Relaxed structures: amorphous SiO2/HfO2 with an oxide layer of 75% Y and 25% Yb

Each slab has the added oxide between SiO2 below and HfO2 above. Learned potentials melted, quenched and relaxed it. DFT then relaxed only its middle, for up to 12 steps.

A slab (Hf24O108Si24Y6Yb2), relaxed in r2SCAN:
164
Lattice="10.5 0 0 0 10.5 0 0 0 29" pbc="T T F"
O 0.076 7.246 5.242
O 2.615 6.814 5.418
O 3.907 4.44 5.823
O 7.717 6.801 5.772
O 5.443 2.107 5.909
O 1.752 9.341 5.884
O 6.523 4.466 5.96
Si 1.427 7.761 5.994
O 3.986 0.092 6.069
O 5.176 6.732 6.061
Si 9.23 7.217 6.172
Si 3.738 6.014 6.251
O 6.92 10.473 6.255
Si 5.208 3.607 6.386
O 9.103 8.836 6.357
Si 6.545 5.991 6.528
Si 5.449 0.635 6.588
Si 2.524 10.424 6.816
O 1.488 1.186 7.042
Si 8.323 10.082 7.025
O 9.348 0.839 7.227
O 9.539 5.99 7.216
O 10.342 3.313 7.256
O 1.266 7.563 7.611
Si 0.108 1.765 7.737
O 3.376 6.123 7.836
O 5.057 3.62 8.002
Si 10.142 4.735 8.036
O 5.37 0.556 8.208
O 6.45 5.825 8.178
O 2.964 9.984 8.335
O 7.96 9.428 8.452
O 1.083 5.178 8.647
Si 2.001 6.512 8.607
Si 5.653 4.68 9.066
Si 4.172 0.146 9.214
O 0.38 1.746 9.327
O 9.184 4.493 9.34
Si 6.949 9.689 9.816
O 3.663 1.457 9.912
O 6.759 3.846 9.964
O 5.279 9.626 9.992
O 4.555 5.253 10.081
O 2.186 7.084 10.082
Si 8.111 4.658 10.526
O 7.476 0.56 10.666
O 7.587 6.168 10.745
O 10.099 10.108 10.732
Si 0.344 1.094 10.8
O 7.534 8.64 10.896
O 2.976 3.494 11.303
Si 3.184 1.899 11.402
Si 4.012 4.744 11.527
Si 8.833 0.231 11.594
O 1.736 1.192 11.591
O 9.611 1.703 11.718
Si 1.857 6.918 11.687
Si 7.295 7.334 11.814
O 8.366 4.037 11.984
O 0.486 6.178 12.02
Y 6.443 2.579 12.101
O 3.103 5.889 12.245
O 4.375 1.387 12.349
O 2.135 8.319 12.407
O 5.189 4.253 12.469
O 5.835 7.356 12.508
O 8.378 7.253 13.03
O 8.54 10.191 13.066
Y 9.829 5.057 13.469
O 6.746 1.768 13.966
O 0.55 9.958 13.968
O 1.067 4.061 14.141
Si 5.323 7.546 14.073
O 4.299 8.826 14.144
Hf 2.139 8.747 14.368
Si 9.537 10.136 14.402
Y 4.465 0.613 14.482
Yb 2.904 5.114 14.463
Si 8.248 7.533 14.679
O 3.61 2.681 14.75
O 4.78 6.227 14.782
O 1.906 6.941 14.936
O 6.682 7.871 14.96
O 8.966 6.209 15.208
O 9.06 8.813 15.189
O 9.298 0.913 15.379
O 9.143 3.588 15.513
Hf 7.609 2.297 15.681
Y 0.604 2.602 15.651
O 2.621 10.365 15.668
O 6.414 3.873 16.132
O 5.625 1.199 16.25
Hf 4.56 3.032 16.401
O 3.454 4.719 16.535
Yb 9.445 5.448 17.25
Y 5.593 5.877 17.151
O 0.823 4.129 17.264
O 0.511 1.512 17.628
O 7.731 1.605 17.626
O 3.389 1.914 17.564
O 7.593 6.57 17.614
O 0.467 9.514 17.614
O 0.591 6.74 17.667
O 3.791 6.983 17.692
O 7.608 9.511 17.674
Hf 2.259 0.08 17.798
O 4.185 9.791 17.821
Hf 2.214 5.614 17.973
Hf 5.984 0.131 18.089
Hf 9.328 0.137 18.096
O 5.212 3.899 18.442
O 9.272 3.981 18.848
Hf 0.451 2.888 19.128
Y 7.36 3.11 19.222
Hf 7.581 7.893 19.186
Hf 0.484 8.067 19.213
O 2.262 4.041 19.331
Hf 4.091 8.189 19.259
O 2.267 9.186 19.303
Hf 3.787 2.758 19.354
O 5.902 9.186 19.507
O 9.281 9.227 19.499
O 5.646 1.493 19.591
O 5.762 6.689 19.6
O 2.21 1.397 19.677
O 9.388 1.453 19.671
O 2.222 6.689 19.714
O 9.286 6.729 19.685
O 0.506 2.597 21.333
O 3.997 2.596 21.332
O 7.503 2.592 21.33
O 0.509 7.844 21.314
O 3.992 7.845 21.315
O 7.503 7.838 21.312
O 0.507 0.069 21.516
O 4.003 0.069 21.516
O 7.504 0.065 21.509
O 0.504 5.315 21.526
O 4.004 5.316 21.526
O 7.504 5.31 21.516
Hf 2.255 1.188 21.813
Hf 5.755 1.182 21.808
Hf 9.256 1.182 21.809
Hf 2.254 6.432 21.804
Hf 5.755 6.426 21.799
Hf 9.254 6.426 21.799
Hf 0.504 3.845 22.92
Hf 4.004 3.846 22.919
Hf 7.504 3.843 22.916
Hf 0.506 9.092 22.9
Hf 4.003 9.094 22.901
Hf 7.505 9.091 22.895
O 2.253 2.55 23.295
O 5.755 2.547 23.286
O 9.254 2.545 23.288
O 2.254 4.994 23.339
O 5.758 4.992 23.338
O 9.251 4.99 23.337
O 2.253 7.799 23.279
O 5.753 7.798 23.266
O 9.256 7.795 23.267
O 2.255 10.242 23.332
O 5.756 10.238 23.327
O 9.253 10.235 23.325

A slab (Hf24O108Si24Y6Yb2), relaxed in r2SCAN:
164
Lattice="10.5 0 0 0 10.5 0 0 0 29" pbc="T T F"
O 3.533 9.895 5.112
O 1.272 0.677 5.201
O 3.287 2.171 5.168
O 3.229 7.18 5.462
O 9.991 2.781 5.555
Si 2.821 0.724 5.715
O 2.45 4.68 5.679
O 9.232 0.253 5.904
O 5.011 3.895 5.856
Si 0.002 1.269 5.962
O 7.404 2.807 6.012
Si 3.462 3.5 6.075
Si 3.416 8.642 6.143
Si 2.376 6.126 6.373
Si 8.826 3.444 6.483
O 0.836 6.633 6.535
O 8.62 5.064 6.582
Si 6.089 3.212 6.859
O 1.993 8.897 6.939
O 7.237 9.408 7.03
O 4.726 8.61 7.076
Si 8.752 9.887 7.204
O 3.221 0.674 7.322
O 6.768 6.92 7.276
O 9.786 8.64 7.376
O 0.48 1.343 7.522
Si 0.744 7.982 7.465
O 5.498 1.942 7.681
O 3.233 3.182 7.674
Si 7.53 5.58 7.698
Si 6.188 8.374 7.694
O 6.457 4.384 7.911
O 3.021 6.167 7.888
O 9.069 2.975 8.025
Si 3.953 1.817 8.223
O 8.807 0.345 8.523
Si 9.789 1.639 8.582
O 1.042 7.607 8.996
O 8.259 5.851 9.102
Si 2.412 6.802 9.299
O 6.03 8.325 9.322
O 4.128 1.56 9.793
O 3.484 7.878 9.844
O 0.011 1.857 10
O 1.872 5.712 10.38
Si 4.882 8.415 10.486
Si 7.817 5.45 10.587
O 6.209 5.464 10.849
O 8.174 3.91 10.881
O 6.671 1.637 11.016
O 4.988 9.933 10.992
Si 5.105 1.072 11.056
O 8.588 6.573 11.483
Si 0.201 2.112 11.579
O 1.339 3.412 11.712
O 3.792 4.781 11.701
Si 2.151 4.869 11.718
Si 7.688 2.657 11.835
O 4.946 7.419 11.815
Si 5.085 5.765 11.966
O 9.2 2.112 12.196
O 4.433 1.575 12.39
O 0.9 0.984 12.495
Si 8.97 6.883 13.02
O 1.817 5.63 13.14
O 7.079 3.141 13.222
Y 2.693 1.91 13.457
O 5.492 5.55 13.504
O 9.934 8.079 13.525
O 9.501 5.5 13.739
O 7.594 7.009 13.919
Yb 7.437 4.833 14.328
Y 0.283 10.074 14.333
O 5.972 9.599 14.422
O 2.466 0.076 14.525
O 1.48 3.471 14.567
Si 1.931 5.03 14.668
Y 5.516 7.406 14.845
O 8.655 0.055 14.851
O 3.443 5.193 15.213
O 4.108 2.215 15.266
Si 7.277 9.958 15.371
Yb 4.323 0.03 15.509
Y 9.686 6.968 15.686
O 1 5.543 15.944
O 0.794 8.52 15.939
Y 10.301 3.365 15.986
Hf 4.716 3.865 16.021
O 3.833 8.472 16.012
O 8.688 4.893 16.087
O 6.103 5.557 16.122
O 7.518 8.454 16.074
O 0.535 1.285 16.298
O 6.476 0.391 16.529
O 6.563 3.14 16.592
Hf 2.197 8.49 17.263
O 3.26 0.012 17.628
Hf 7.386 4.967 17.696
O 3.713 3.732 17.757
Hf 1.612 1.294 17.881
O 8.829 3.126 17.876
O 1.048 3.416 17.856
O 8.784 6.71 17.851
O 3.389 6.76 17.883
Hf 7.228 1.739 17.971
O 8.41 0.005 18.104
Y 7.398 8.464 18.199
Hf 2.061 5.223 18.266
O 0.982 7.036 18.304
O 0.89 9.913 18.405
O 6.265 6.443 18.697
O 6.406 3.7 19.017
O 5.577 1.333 19.067
O 5.542 8.887 19.184
Hf 4.563 7.045 19.439
O 0.491 1.607 19.547
Hf 4.609 3.199 19.495
Hf 9.957 3.343 19.513
Hf 9.904 6.663 19.506
Hf 4.23 10.354 19.452
Hf 9.764 10.469 19.5
O 0.682 5.025 19.747
O 3.203 1.648 19.907
O 3.465 5.101 19.901
O 8.641 5.061 19.899
O 8.929 8.54 19.922
O 3.171 8.628 19.946
O 8.498 1.679 20.004
O 4.482 3.359 21.586
O 9.735 3.353 21.602
O 4.483 6.86 21.582
O 9.734 6.856 21.602
O 4.481 10.361 21.585
O 9.733 10.352 21.599
O 1.957 3.359 21.784
O 7.208 3.362 21.791
O 1.954 6.859 21.779
O 7.21 6.863 21.791
O 1.954 10.356 21.781
O 7.207 10.365 21.792
Hf 3.074 1.608 22.067
Hf 8.325 1.611 22.086
Hf 3.073 5.111 22.066
Hf 8.325 5.111 22.087
Hf 3.073 8.608 22.064
Hf 8.325 8.614 22.085
Hf 0.494 3.355 23.181
Hf 5.735 3.362 23.174
Hf 0.493 6.856 23.181
Hf 5.735 6.863 23.171
Hf 0.492 10.354 23.179
Hf 5.733 10.364 23.174
O 4.444 1.615 23.542
O 4.442 5.116 23.54
O 4.442 8.613 23.538
O 1.644 1.605 23.598
O 6.885 1.615 23.608
O 9.702 1.605 23.555
O 1.64 5.11 23.599
O 6.882 5.113 23.603
O 9.697 5.104 23.559
O 1.641 8.603 23.599
O 6.882 8.615 23.604
O 9.698 8.612 23.558

A slab (Hf24O108Si24Y6Yb2), relaxed in r2SCAN:
164
Lattice="10.5 0 0 0 10.5 0 0 0 29" pbc="T T F"
O 6.418 1.572 5.157
O 6.151 4.342 5.183
O 4.098 6.416 5.158
O 1.29 6.825 5.202
O 8.534 3.008 5.33
O 9.166 7.465 5.303
O 7.341 9.453 5.464
O 0.769 2.7 5.729
Si 6.956 3.012 5.726
O 6.619 6.899 5.734
O 4.811 10.078 5.722
O 10.021 4.987 5.792
Si 5.498 5.743 5.79
Si 6.309 0.128 5.917
Si 10.364 6.546 5.933
Si 2.75 7.057 5.897
Si 7.791 7.989 6.017
Si 9.867 3.431 6.138
O 2.774 8.665 6.128
O 2.642 0.963 6.187
Si 3.431 10.082 6.551
Si 2.055 2.389 6.685
O 3.116 3.634 6.706
O 5.06 5.32 7.297
O 2.64 6.227 7.291
O 6.863 2.955 7.36
O 6.517 0.387 7.502
O 10.346 6.828 7.544
Si 3.524 4.917 7.65
O 8.091 8.083 7.625
O 9.66 3.035 7.712
O 1.585 2.335 8.243
O 3.594 10.123 8.157
Si 6.589 1.735 8.387
Si 9.029 7.041 8.464
O 8.13 5.674 8.638
Si 0.212 2.908 8.938
O 5.082 1.771 9.01
O 3.238 4.551 9.156
Si 4.329 0.355 9.487
O 7.603 1.175 9.56
O 10.387 4.394 9.638
Si 8.788 4.794 9.917
O 9.464 7.725 9.861
O 10.161 1.823 10.008
O 5.363 9.881 10.239
O 8.064 3.433 10.348
Si 8.64 1.925 10.568
Si 3.131 5.153 10.621
O 3.366 0.954 10.723
O 2.405 6.609 10.688
O 4.628 5.357 11.133
O 8.563 5.745 11.213
O 1.508 9.091 11.334
O 2.163 4.124 11.379
Si 9.164 7.234 11.387
Si 1.588 7.516 11.689
Y 6.864 10.069 11.732
O 8.438 1.207 11.991
O 0.123 6.884 12.094
O 8.343 8.316 12.21
Si 3.765 1.092 12.298
Si 5.496 5.548 12.48
O 5.366 1.126 12.598
O 6.491 4.306 12.673
O 6.076 7.023 12.695
O 0.556 2.466 12.834
Si 1.842 3.39 12.768
Si 1.741 9.481 12.954
O 3.212 2.465 13.066
O 3.075 10.365 13.129
O 2.096 7.818 13.268
O 0.411 9.943 13.643
O 4.394 5.349 13.712
Yb 9.826 1.199 13.941
Yb 6.234 2.703 13.881
O 1.713 4.5 13.95
O 7.252 9.993 14.059
Y 7.288 7.699 14.294
Y 0.508 6.348 14.53
O 8.154 2.6 14.611
O 8.813 6.178 14.642
Si 4.859 5.412 15.24
O 6.094 4.318 15.559
O 0.981 1.449 15.721
O 5.445 6.856 15.737
Y 2.021 3.352 15.839
Y 8.438 4.378 15.773
Hf 7.312 0.059 15.915
O 0.61 7.848 16.023
O 9.157 0.577 16.058
O 3.669 4.781 16.132
O 5.76 1.302 16.15
O 0.148 4.572 16.163
O 7.013 8.709 16.497
Hf 0.089 1.109 17.397
Hf 5.603 7.773 17.691
O 3.758 2.545 17.792
O 9.161 2.834 17.762
O 1.187 2.869 17.901
Y 5.014 4.451 17.925
O 9.296 6.222 17.92
Hf 0.209 7.77 17.851
O 4.083 6.496 18.038
O 4.53 9.652 18.004
Hf 5.234 1.145 18.073
O 1.358 6.043 18.059
O 9.881 9.668 18.087
O 6.636 5.901 18.175
Hf 0.083 4.523 18.33
O 7.195 0.497 18.424
O 6.259 2.838 18.823
O 1.704 0.675 18.916
O 1.721 8.227 19.123
O 6.97 8.191 19.208
Hf 8.087 2.545 19.412
Hf 2.55 2.639 19.441
Hf 8.394 9.677 19.421
Hf 2.763 6.293 19.474
Hf 8.03 6.405 19.458
Hf 3.034 9.676 19.461
O 4.104 1.01 19.936
O 1.4 4.341 19.866
O 3.944 4.449 19.871
O 8.983 4.434 19.852
O 9.257 0.993 19.978
O 9.397 7.895 19.955
O 4.055 7.954 20.057
O 2.852 2.705 21.578
O 8.102 2.705 21.581
O 2.852 6.207 21.578
O 8.102 6.206 21.58
O 2.853 9.705 21.577
O 8.102 9.703 21.58
O 0.129 2.702 21.78
O 5.381 2.704 21.776
O 0.13 6.202 21.778
O 5.381 6.203 21.775
O 0.13 9.702 21.777
O 5.38 9.704 21.774
Hf 4.269 0.955 22.062
Hf 9.519 0.95 22.065
Hf 4.269 4.455 22.061
Hf 9.518 4.451 22.066
Hf 4.268 7.954 22.06
Hf 9.517 7.951 22.065
Hf 1.605 2.701 23.165
Hf 6.854 2.703 23.165
Hf 1.605 6.201 23.165
Hf 6.855 6.203 23.165
Hf 1.606 9.7 23.164
Hf 6.853 9.703 23.164
O 2.902 0.953 23.534
O 8.151 0.952 23.538
O 2.9 4.453 23.533
O 8.15 4.455 23.539
O 2.902 7.954 23.536
O 8.151 7.954 23.54
O 0.46 0.95 23.59
O 5.709 0.954 23.587
O 0.46 4.452 23.593
O 5.709 4.455 23.589
O 0.461 7.951 23.59
O 5.71 7.954 23.587

A slab (Hf24O108Si24Y6Yb2), relaxed in r2SCAN:
164
Lattice="10.5 0 0 0 10.5 0 0 0 29" pbc="T T F"
O 2.559 4.74 5.124
O 4.433 6.752 5.138
O 5.259 4.156 5.194
O 10.474 4.151 5.461
Si 4.066 5.213 5.572
O 2.59 8.597 5.571
O 5.133 9.379 5.634
O 5.955 1.586 5.679
O 10.284 9.016 5.849
O 7.864 3.404 5.872
Si 4.122 8.143 5.977
Si 6.244 3.152 6.058
Si 1.242 4.993 6.076
O 0.971 6.608 6.107
O 7.634 10.082 6.135
Si 6.064 0.06 6.292
Si 1.165 8.214 6.278
Si 9.262 3.897 6.536
Si 8.955 9.348 6.774
O 3.843 5.244 7.171
O 9.126 5.378 7.178
O 8.441 7.936 7.348
O 5.896 3.523 7.604
O 1.379 4.453 7.627
O 4.256 7.725 7.575
O 5.434 0.229 7.792
O 9.848 2.943 7.75
O 1.408 8.662 7.811
O 6.817 6.023 7.952
Si 8.358 6.497 8.028
O 9.446 10.3 7.988
Si 3.867 6.323 8.365
Si 0.545 3.571 8.725
Si 6.134 4.733 8.665
O 2.65 6.798 9.27
Si 1.609 8.036 9.292
Si 5.885 0.011 9.372
Si 8.819 0.03 9.449
O 4.858 5.477 9.366
O 7.355 9.823 9.433
O 1.456 2.526 9.52
O 8.586 1.627 9.646
O 8.554 6.447 9.617
O 7.054 3.948 9.76
O 0.328 7.264 9.838
O 10.378 4.571 9.875
O 6.053 1.465 10.147
O 4.908 9.54 10.236
Si 7.357 2.454 10.322
Si 9.921 6.088 10.376
O 1.817 9.218 10.372
O 9.791 9.885 10.537
Si 1.807 2.267 11.088
O 3.438 2.168 11.255
Si 0.677 9.863 11.375
O 1.129 0.9 11.595
O 7.903 2.734 11.819
O 3.632 7.732 11.838
Si 4.526 9.085 11.764
O 9.726 6.048 11.969
O 1.046 3.332 12.06
O 3.676 10.311 12.394
Yb 9.536 4.055 12.533
Si 3.931 1.401 12.644
O 2.862 5.242 12.675
O 5.821 8.771 12.695
O 8.107 10.11 12.756
O 0.554 9.291 12.867
Si 3.17 6.768 13.059
O 5.328 1.529 13.446
Y 7.579 1.517 13.627
Si 7.15 9.144 13.564
O 2.836 2.02 13.659
Hf 2.035 3.877 13.893
O 1.896 7.289 13.985
O 7.764 7.781 14.235
O 8.229 3.684 14.304
O 0.153 4.422 14.284
O 4.222 6.809 14.279
Y 10.2 7.68 14.292
Y 1.267 0.303 14.645
O 9.532 1.405 14.795
O 6.716 10.071 14.914
O 5.955 4.829 15.26
O 3.329 10.398 15.337
O 1.315 2.475 15.433
Yb 6 6.879 15.367
Si 7.127 3.82 15.548
O 2.809 4.73 15.631
O 10.298 9.4 15.596
Hf 4.991 0.762 15.671
O 6.805 2.218 15.77
Hf 9.898 3.122 15.807
Hf 2.697 6.73 15.867
O 0.58 6.545 16.067
Y 8.613 10.464 16.504
O 8.158 4.389 16.709
O 4.324 7.654 16.678
O 4.386 2.304 16.817
Hf 2.529 3.073 17.048
O 0.589 3.945 17.335
O 5.741 0.024 17.439
O 9.278 1.876 17.436
O 6.686 6.965 17.361
O 1.965 1.299 17.689
O 2.156 6.783 17.914
Hf 0.346 5.822 17.953
O 9.25 6.994 17.992
Y 5.431 8.513 18.343
Hf 7.646 5.651 18.458
O 8.313 9.575 18.466
O 3.051 4.204 18.646
Y 5.693 1.86 18.692
O 5.987 4.391 18.89
O 9.275 4.542 19.069
O 3.442 9.406 19.116
Hf 9.362 2.575 19.284
Hf 2.161 0.525 19.413
O 0.777 9.346 19.393
Hf 2.23 7.895 19.513
Hf 9.309 8.331 19.499
O 3.901 1.677 19.914
O 7.584 1.95 19.862
Hf 4.367 4.802 19.858
O 4.065 6.777 19.898
O 0.48 6.854 19.931
O 7.593 7.092 19.949
O 0.528 1.718 19.986
O 2.255 0.231 21.588
O 5.753 0.232 21.588
O 9.257 0.232 21.588
O 2.253 5.482 21.586
O 5.755 5.483 21.586
O 9.256 5.482 21.585
O 2.255 2.757 21.78
O 5.755 2.758 21.782
O 9.252 2.758 21.78
O 2.254 8.009 21.778
O 5.755 8.009 21.781
O 9.254 8.008 21.78
Hf 0.503 1.642 22.07
Hf 4.004 1.642 22.071
Hf 7.503 1.643 22.071
Hf 0.503 6.893 22.068
Hf 4.004 6.894 22.068
Hf 7.504 6.894 22.069
Hf 2.255 4.228 23.169
Hf 5.755 4.229 23.169
Hf 9.254 4.229 23.169
Hf 2.255 9.478 23.17
Hf 5.755 9.479 23.171
Hf 9.256 9.478 23.171
O 0.505 0.273 23.545
O 4.004 0.272 23.546
O 7.504 0.271 23.545
O 0.503 5.523 23.543
O 4.003 5.523 23.543
O 7.506 5.522 23.542
O 0.504 3.081 23.592
O 4.005 3.082 23.595
O 7.504 3.081 23.598
O 0.505 8.331 23.594
O 4.003 8.331 23.595
O 7.505 8.33 23.596

A slab (Hf24O108Si24Y6Yb2), relaxed in r2SCAN:
164
Lattice="10.5 0 0 0 10.5 0 0 0 29" pbc="T T F"
O 8.712 0.802 5.169
O 3.571 0.845 5.336
O 0.924 1.578 5.284
O 3.072 6.178 5.325
O 9.361 3.34 5.411
O 2.744 3.464 5.425
O 8.337 8.736 5.61
O 6.132 10.405 5.567
Si 9.87 1.815 5.748
O 0.664 5.128 5.732
O 8.807 6.131 5.82
O 4.128 8.732 5.795
Si 2.43 1.911 5.853
Si 7.721 10.218 5.912
Si 2.249 4.91 5.973
Si 4.583 10.281 6.094
Si 9.651 4.77 6.155
Si 3.612 7.319 6.381
Si 8.448 7.494 6.651
O 4.711 6.505 7.259
O 7.008 7.413 7.345
O 9.931 1.533 7.352
O 2.352 7.602 7.391
O 2.51 1.845 7.48
O 7.852 10.403 7.525
O 2.392 4.998 7.598
O 4.439 0.126 7.697
O 9.295 4.494 7.727
O 9.434 7.773 7.929
O 7.606 2.42 8.021
O 6.715 4.896 8.109
Si 6.062 6.389 8.12
Si 8.604 1.15 8.206
Si 2.115 6.365 8.43
Si 3.667 1.329 8.498
Si 7.96 3.932 8.48
O 4.771 2.489 8.875
O 0.697 6.498 9.166
Si 9.962 7.498 9.416
O 2.924 0.433 9.608
O 9.108 0.795 9.69
O 3.076 6.417 9.737
O 5.859 6.867 9.671
O 8.265 4.089 10.063
O 10.372 8.954 10.062
O 8.948 6.68 10.354
Si 4.968 2.558 10.537
Si 10.033 10.409 10.7
Si 2.501 0.945 11.052
O 5.84 1.359 11.119
O 3.259 2.383 11.138
O 0.883 0.792 11.173
O 5.176 3.966 11.187
Si 8.505 5.3 11.158
Si 2.861 6.621 11.322
Si 5.869 6.69 11.28
O 2.435 8.148 11.689
O 7.067 5.759 11.79
O 4.377 6.29 11.895
O 1.998 5.551 12.15
O 6.019 8.134 12.084
O 9.235 10.356 12.074
O 3.217 0.099 12.213
O 9.483 4.817 12.302
Y 7.187 0.416 12.535
Y 3.543 4.071 12.666
Si 2.796 9.194 12.852
Si 5.599 8.229 13.7
O 1.516 3.152 13.815
Yb 0.339 5.211 13.83
O 0.302 7.296 13.835
O 3.995 8.681 13.794
Y 10.357 1.172 13.914
O 1.595 9.617 13.88
O 8.257 1.316 14.121
O 6.47 9.525 14.121
O 5.716 6.829 14.504
O 4.03 4.184 14.713
Si 0.439 8.617 14.667
O 9.696 9.621 14.753
Hf 2.46 2.981 15.629
O 9.531 5.229 15.56
O 3.504 1.353 15.65
Y 7.832 10.216 15.816
O 0.692 1.561 15.898
O 2.08 5.222 15.865
Hf 4.083 5.951 15.853
Y 7.644 6.284 16.032
O 1.128 8.519 16.121
Yb 3.053 9.869 16.111
O 4.126 8.014 16.385
O 5.81 5.171 16.623
O 6.947 8.301 16.632
O 6.623 1.155 16.706
Y 0.298 5.057 17.39
O 1.74 3.155 17.606
O 9.275 7 17.704
O 1.748 10.239 17.821
O 9.51 10.265 17.772
Hf 0.467 1.521 17.938
O 9.598 3.059 17.862
O 4.348 3.473 17.868
O 4.496 10.189 17.929
O 4.144 6.176 17.966
Hf 5.448 8.194 17.997
O 1.392 6.8 18.089
Hf 0.482 8.536 18.131
Hf 5.62 1.8 18.156
Si 5.426 4.917 18.346
O 6.64 3.705 18.63
O 6.527 6.294 18.672
O 7.121 8.752 19.248
O 7.174 1.354 19.392
Hf 8.415 3.137 19.417
Hf 2.948 3.274 19.408
Hf 8.286 6.922 19.422
Hf 3.073 10.275 19.445
O 1.878 1.514 19.524
Hf 2.815 6.681 19.495
Hf 8.391 10.269 19.475
O 1.894 4.901 19.704
O 1.864 8.59 19.679
O 9.185 5.039 19.754
O 4.379 8.336 19.812
O 9.702 1.449 19.886
O 4.395 1.499 19.867
O 4.586 4.869 19.904
O 9.666 8.509 19.869
O 3.264 3.211 21.527
O 8.519 3.229 21.526
O 3.27 6.7 21.532
O 8.522 6.729 21.525
O 3.264 10.223 21.536
O 8.516 10.218 21.534
O 0.541 3.222 21.728
O 5.793 3.22 21.714
O 0.549 6.723 21.725
O 5.795 6.716 21.716
O 0.542 10.22 21.741
O 5.788 10.221 21.73
Hf 4.673 1.472 22.016
Hf 9.93 1.472 22.019
Hf 4.673 4.967 22.01
Hf 9.929 4.975 22.012
Hf 4.681 8.466 22.014
Hf 9.929 8.47 22.023
Hf 2.013 3.218 23.115
Hf 7.258 3.224 23.107
Hf 2.013 6.714 23.117
Hf 7.263 6.72 23.107
Hf 2.014 10.218 23.124
Hf 7.261 10.222 23.114
O 0.862 1.473 23.549
O 3.303 1.471 23.492
O 6.11 1.477 23.539
O 8.549 1.478 23.48
O 0.86 4.972 23.544
O 3.303 4.958 23.486
O 6.108 4.971 23.536
O 8.55 4.979 23.477
O 3.305 8.462 23.48
O 6.114 8.468 23.538
O 8.553 8.471 23.49
O 0.864 8.464 23.554

A slab (Hf24O108Si24Y6Yb2), relaxed in r2SCAN:
164
Lattice="10.5 0 0 0 10.5 0 0 0 29" pbc="T T F"
O 4.519 5.859 5.076
O 6.736 7.377 5.215
O 4.384 8.617 5.178
O 4.951 3.143 5.411
O 5.227 0.574 5.613
O 8.844 5.83 5.553
Si 5.155 7.275 5.599
O 8.979 3.137 5.752
O 2.621 10.382 5.865
O 0.638 4.596 6.01
Si 4.517 4.554 6.067
Si 8.043 7.101 6.15
Si 4.161 9.939 6.084
O 9.036 8.365 6.212
O 8.569 0.456 6.258
O 1.422 2.11 6.32
Si 9.541 4.578 6.269
Si 5.426 1.963 6.428
Si 8.461 1.982 6.774
O 3.075 4.313 6.76
Si 1.598 0.597 6.9
Si 1.624 3.633 6.874
O 6.899 2.22 6.993
Si 9.264 9.726 7.048
O 0.322 10.137 7.093
O 5.689 4.797 7.174
O 5.017 7.252 7.225
O 7.51 6.721 7.647
O 4.37 9.854 7.724
O 4.508 1.939 7.781
O 9.303 4.631 7.902
Si 6.006 6.187 7.946
O 9.339 2.092 8.155
O 2.257 0.732 8.379
O 1.1 3.578 8.427
O 8.564 9.489 8.516
Si 3.866 0.668 8.565
Si 10.008 3.449 8.787
O 5.896 6.046 9.528
O 0.081 8.371 9.721
Si 9.022 8.799 9.893
O 4.257 0.251 10.116
O 9.809 3.879 10.334
O 8.04 7.554 10.278
O 2.759 8.438 10.393
Si 6.518 7.063 10.629
O 5.491 8.337 10.576
Si 4.129 9.184 10.825
Si 1.205 8.215 10.923
O 8.893 9.852 11.119
O 0.895 6.797 11.581
O 6.679 6.169 11.948
O 0.927 9.53 11.889
Y 9.93 5.317 11.972
O 10.208 1.368 12.188
Si 9.968 10.236 12.266
Y 4.87 1.351 12.419
O 4.17 9.621 12.362
O 6.594 2.401 12.779
O 3.787 2.88 13.308
O 8.792 3.482 13.286
O 0.682 3.677 13.329
Si 10.055 2.448 13.365
Si 6.976 6.246 13.582
O 8.618 6.384 13.664
O 9.69 9.76 13.754
Si 7.276 3.223 13.949
O 5.955 7.471 13.97
O 5.457 0.288 14.243
O 6.644 4.726 14.159
Hf 4.688 8.966 14.289
O 2.793 8.436 14.417
O 0.976 5.98 14.54
O 2.51 1.097 14.682
Y 1.162 9.934 14.717
O 10.162 1.712 14.769
Si 3.259 2.511 14.772
Si 0.962 4.398 14.814
O 7.485 2.379 15.369
O 2.378 3.826 15.354
Y 9.441 6.511 15.851
Y 2.405 6.959 15.933
O 4.391 2.542 15.96
O 10.347 4.278 15.978
O 7.291 6.652 16.03
Yb 5.863 0.974 16.186
O 0.518 8.085 16.243
O 4.48 6.191 16.256
O 4.468 9.358 16.305
Hf 9.175 1.11 16.391
O 7.701 10.305 16.474
O 0.446 0.14 16.657
Si 5.952 6.466 16.826
Y 3.935 4.078 17.586
O 2.074 5.544 17.731
O 6.08 5.188 17.889
O 9.152 2.464 17.993
O 9.089 5.225 18.034
O 5.871 7.693 18.007
O 9.156 7.884 18.047
O 6.064 2.551 18.079
O 2.245 2.781 18.096
O 2.378 8.211 18.106
Hf 0.389 9.12 18.067
Yb 0.499 4.047 18.15
O 5.844 10.374 18.244
Hf 4.199 9.134 18.286
O 9.264 10.37 18.336
Hf 7.594 3.917 18.545
Hf 7.579 9.342 18.48
O 3.746 0.286 19.302
O 0.822 0.261 19.468
O 3.998 5.525 19.541
Hf 2.221 6.606 19.538
Hf 9.265 6.576 19.642
Hf 9.421 1.297 19.748
Hf 5.737 1.383 19.674
Hf 2.29 1.63 19.682
O 0.532 5.51 19.787
Hf 5.748 6.477 19.764
O 7.543 0.263 19.957
O 7.495 5.396 19.985
O 0.484 8.01 19.979
O 0.448 2.737 20.125
O 4.221 8.029 20.066
O 7.507 7.981 20.085
O 4.133 2.667 20.165
O 7.623 2.75 20.163
O 2.312 1.587 21.779
O 5.805 1.585 21.78
O 9.299 1.585 21.781
O 2.309 6.843 21.754
O 5.802 6.839 21.758
O 9.301 6.84 21.755
O 2.309 4.114 21.964
O 5.804 4.112 21.974
O 9.305 4.111 21.969
O 2.311 9.37 21.952
O 5.814 9.368 21.955
O 9.309 9.369 21.953
Hf 0.56 8.254 22.232
Hf 4.061 8.251 22.234
Hf 7.559 8.25 22.236
Hf 0.557 2.999 22.261
Hf 4.056 2.996 22.266
Hf 7.554 2.998 22.267
Hf 2.308 5.592 23.343
Hf 5.805 5.592 23.35
Hf 9.306 5.592 23.345
Hf 2.312 0.33 23.356
Hf 5.812 0.33 23.359
Hf 9.309 0.329 23.358
O 0.558 1.625 23.731
O 4.058 1.624 23.74
O 7.554 1.626 23.741
O 0.556 6.884 23.704
O 4.054 6.883 23.711
O 7.554 6.884 23.713
O 0.559 4.444 23.779
O 4.053 4.441 23.786
O 7.557 4.444 23.785
O 0.561 9.681 23.77
O 4.062 9.68 23.77
O 7.563 9.681 23.775
